Relaxed point defects in SbTe2F6 (P-1)

Each is one defect in a periodic cell, named by the atoms that it adds and removes. Nearby atoms may have rearranged, and its site needn't be the most stable one. Unless it was free, the lattice is the bulk crystal's, which may come from another functional.

One Te vacancy (F48Sb8Te15), relaxed in r2SCAN+rVV10:
71
Lattice="7.233 2.2004 7.9843 9.2813 -1.2568 23.8756 9.0361 -7.78 0.03" pbc="T T T"
F 6.495 -5.423 0.522
F 8.834 -6.693 2.192
Te 3.401 -1.072 3.562
Te 7.529 -4.545 4.514
F 5.297 0.332 4.969
Te 9.404 -2.888 5.502
F 11.13 -6.718 5.909
F 6.639 -1.311 6.538
Sb 6.055 0.478 6.718
F 8.886 -5.592 6.829
F 14.451 -5.505 6.787
F 11.45 -4.205 7.454
F 4.422 -0.139 7.452
F 6.802 0.676 8.432
F 8.167 -3.089 8.719
F 12.879 -5.669 9.23
Sb 12.105 -3.92 9.192
F 11.377 -2.182 9.29
F 5.76 -2.079 9.292
F 10.556 -4.667 9.989
Te 8.804 -0.517 10.463
F 12.816 -3.637 10.95
Te 14.224 -6.689 11.477
Te 9.284 -2.269 12.457
F 10.827 -5.213 12.915
F 15.982 -5.344 13
Te 5.693 -0.714 13.483
Te 11.149 -0.645 13.516
F 13.127 -4.459 13.965
F 8.386 0.835 14.467
Sb 16.809 -5.165 14.73
Sb 11.509 -5.084 14.703
F 10.769 -3.329 14.73
F 7.917 -2.133 15.372
F 15.249 -5.821 15.541
F 13.211 -2.031 15.632
F 17.632 -4.985 16.438
F 12.171 -4.906 16.446
F 10.146 -1.015 16.432
F 16.827 -7.792 17.099
Sb 8.54 -1.754 17.104
Sb 13.787 -1.618 17.375
F 14.585 -3.302 17.649
F 12.159 -2.215 18.145
Te 19.664 -6.214 18.307
F 9.17 -1.319 18.877
F 14.36 -1.092 19.132
Te 17.004 -5.07 19.302
Te 15.476 -7.259 19.777
Te 10.946 -0.07 20.531
F 12.805 -3.352 20.818
Te 17.247 -6.539 21.688
F 15.081 -2.336 21.731
F 14.304 -4.78 22.451
F 19.34 -4.691 22.476
F 12.703 -1.329 22.52
Sb 13.545 -3.045 22.563
F 17.121 -3.607 23.346
F 18.97 -7.584 23.538
F 14.228 -2.734 24.289
F 21.244 -6.55 24.491
F 11.389 -1.214 25.229
Sb 19.68 -7.239 25.281
F 18.901 -5.524 25.287
F 16.6 -1.255 25.256
F 14.21 -0.219 25.902
Te 16.284 -4.096 26.373
F 20.43 -6.935 27.002
Te 18.145 -2.431 27.364
F 16.939 -0.162 29.787
F 19.196 -1.584 31.276
